Relaxed structures from a DFT study of these cases:
- solid Ni(C12H28NP2SeTe)2 (C12H28NP2SeTe has SMILES CC(C)P(=[Se])(N=P([Te-])(C(C)C)C(C)C)C(C)C); molecular crystal, 1 formula unit per primitive cell
- gaseous Ni(C12H28NP2SeTe)2 (C12H28NP2SeTe has SMILES CC(C)P(=[Se])(N=P([Te-])(C(C)C)C(C)C)C(C)C); 1 formula unit per primitive cell

They can include metastable forms, forms that only their symmetry keeps from distorting, and reference structures, such as a clean host or a free molecule. Many lattices were held, and may come from another functional.

The crystal (Ni(C12H28NP2SeTe)2), relaxed in rev-vdW-DF2 with the lattice free:
{"group": "P-1", "cell": {"a": 9.661, "b": 9.681, "c": 9.886, "alpha": 74.42, "beta": 88.39, "gamma": 83.34}, "sites": [["C", "2i", 0.0099, 0.6849, 0.3914], ["C", "2i", 0.0266, 0.6703, 0.2414], ["C", "2i", 0.0314, 0.4651, 0.7754], ["C", "2i", 0.1044, 0.7708, 0.9131], ["C", "2i", 0.1566, 0.0459, 0.3761], ["C", "2i", 0.2134, 0.6586, 0.0034], ["C", "2i", 0.2883, 0.1444, 0.1528], ["C", "2i", 0.2982, 0.0444, 0.3025], ["C", "2i", 0.3589, 0.6761, 0.9412], ["C", "2i", 0.3621, 0.059, 0.6902], ["C", "2i", 0.382, 0.2656, 0.795], ["C", "2i", 0.4535, 0.1221, 0.7774], ["H", "2i", 0.0032, 0.2493, 0.056], ["H", "2i", 0.0271, 0.2321, 0.8321], ["H", "2i", 0.0314, 0.4365, 0.2857], ["H", "2i", 0.0324, 0.4688, 0.8858], ["H", "2i", 0.0418, 0.7873, 0.4006], ["H", "2i", 0.0743, 0.5967, 0.4649], ["H", "2i", 0.0776, 0.0145, 0.3152], ["H", "2i", 0.0999, 0.3204, 0.5756], ["H", "2i", 0.117, 0.7689, 0.8023], ["H", "2i", 0.1188, 0.8805, 0.9194], ["H", "2i", 0.1224, 0.1563, 0.3839], ["H", "2i", 0.1391, 0.4688, 0.7357], ["H", "2i", 0.161, 0.9727, 0.4829], ["H", "2i", 0.1885, 0.5485, 0.0091], ["H", "2i", 0.2246, 0.1012, 0.0863], ["H", "2i", 0.2394, 0.2523, 0.1558], ["H", "2i", 0.2592, 0.0468, 0.7409], ["H", "2i", 0.2813, 0.2475, 0.8482], ["H", "2i", 0.3451, 0.1334, 0.5845], ["H", "2i", 0.362, 0.3442, 0.6914], ["H", "2i", 0.3624, 0.661, 0.8345], ["H", "2i", 0.3744, 0.0797, 0.364], ["H", "2i", 0.3856, 0.7853, 0.9344], ["H", "2i", 0.3911, 0.1586, 0.1038], ["H", "2i", 0.4057, 0.9525, 0.6789], ["H", "2i", 0.4387, 0.597, 0.005], ["H", "2i", 0.4445, 0.3145, 0.857], ["H", "2i", 0.4722, 0.0459, 0.8828], ["N", "2i", 0.2704, 0.8187, 0.1863], ["Ni", "1h", 0.5, 0.5, 0.5], ["P", "2i", 0.212, 0.6692, 0.1877], ["P", "2i", 0.368, 0.8612, 0.2943], ["Se", "2i", 0.3801, 0.7207, 0.5153], ["Te", "2i", 0.3463, 0.4422, 0.3286]]}

A free molecule (24 C, 56 H, 2 N, 1 Ni, 4 P, 2 Se and 2 Te atoms), relaxed in rev-vdW-DF2:
91
pbc="F F F"
H 4.276 0.182 -0.835
H 3.429 -0.799 0.394
H 2.492 0.216 -0.723
H 4.069 -0.336 -3.265
H 2.295 -0.488 -3.242
H 3.303 -1.83 -3.849
H 0.996 -5.859 -3.199
H 1.11 -5.637 -1.433
H -0.058 -4.675 -2.382
H 3.43 -5.492 -3.425
H 3.682 -5.146 -1.694
H 4.213 -3.975 -2.931
H -4.276 -0.182 0.835
H -3.429 0.799 -0.394
H -2.492 -0.216 0.723
H -4.069 0.336 3.265
H -2.295 0.488 3.242
H -3.303 1.83 3.849
H -0.996 5.859 3.199
H -1.11 5.637 1.433
H 0.058 4.675 2.382
H -3.43 5.492 3.425
H -3.682 5.146 1.694
H -4.213 3.975 2.931
H -1.421 -3.707 1.347
H -0.619 -4.455 -0.046
H -1.497 -5.479 1.124
H -0.714 -5.684 3.484
H 0.902 -5.143 3.991
H -0.401 -3.95 3.725
H 4.415 -5.214 3.304
H 2.832 -5.871 2.834
H 3.936 -5.231 1.588
H 4.875 -2.768 3.339
H 4.528 -2.69 1.591
H 3.681 -1.593 2.72
H 1.421 3.707 -1.347
H 0.619 4.455 0.046
H 1.497 5.479 -1.124
H 0.714 5.684 -3.484
H -0.902 5.143 -3.991
H 0.401 3.95 -3.725
H -4.415 5.214 -3.304
H -2.832 5.871 -2.834
H -3.936 5.231 -1.588
H -4.875 2.768 -3.339
H -4.528 2.69 -1.591
H -3.681 1.593 -2.72
H 4.229 -2.199 -1.54
H 1.825 -3.512 -3.545
H -4.229 2.199 1.54
H -1.825 3.512 3.545
H 0.95 -5.668 1.537
H 2.536 -3.555 3.775
H -0.95 5.668 -1.537
H -2.536 3.555 -3.775
N 2.269 -3.523 0.11
N -2.269 3.523 -0.11
Se -0.033 -1.793 -1.502
Se 0.033 1.793 1.502
Te 0.533 -1.202 2.141
Te -0.533 1.202 -2.141
C 3.381 -0.433 -0.64
C 3.238 -1.037 -3.09
C 0.95 -5.113 -2.389
C 3.425 -4.694 -2.665
C -3.381 0.433 0.64
C -3.238 1.037 3.09
C -0.95 5.113 2.389
C -3.425 4.694 2.665
C -0.852 -4.591 1.018
C 0.04 -4.891 3.356
C 3.566 -5.082 2.615
C 4.079 -2.611 2.594
C 0.852 4.591 -1.018
C -0.04 4.891 -3.356
C -3.566 5.082 -2.615
C -4.079 2.611 -2.594
C 3.321 -1.575 -1.658
C 2.033 -4.052 -2.605
C -3.321 1.575 1.658
C -2.033 4.052 2.605
C 0.405 -4.765 1.873
C 2.988 -3.67 2.773
C -0.405 4.765 -1.873
C -2.988 3.67 -2.773
P 1.96 -2.77 -1.273
P -1.96 2.77 1.273
P 1.606 -3.382 1.571
P -1.606 3.382 -1.571
Ni 0 0 0
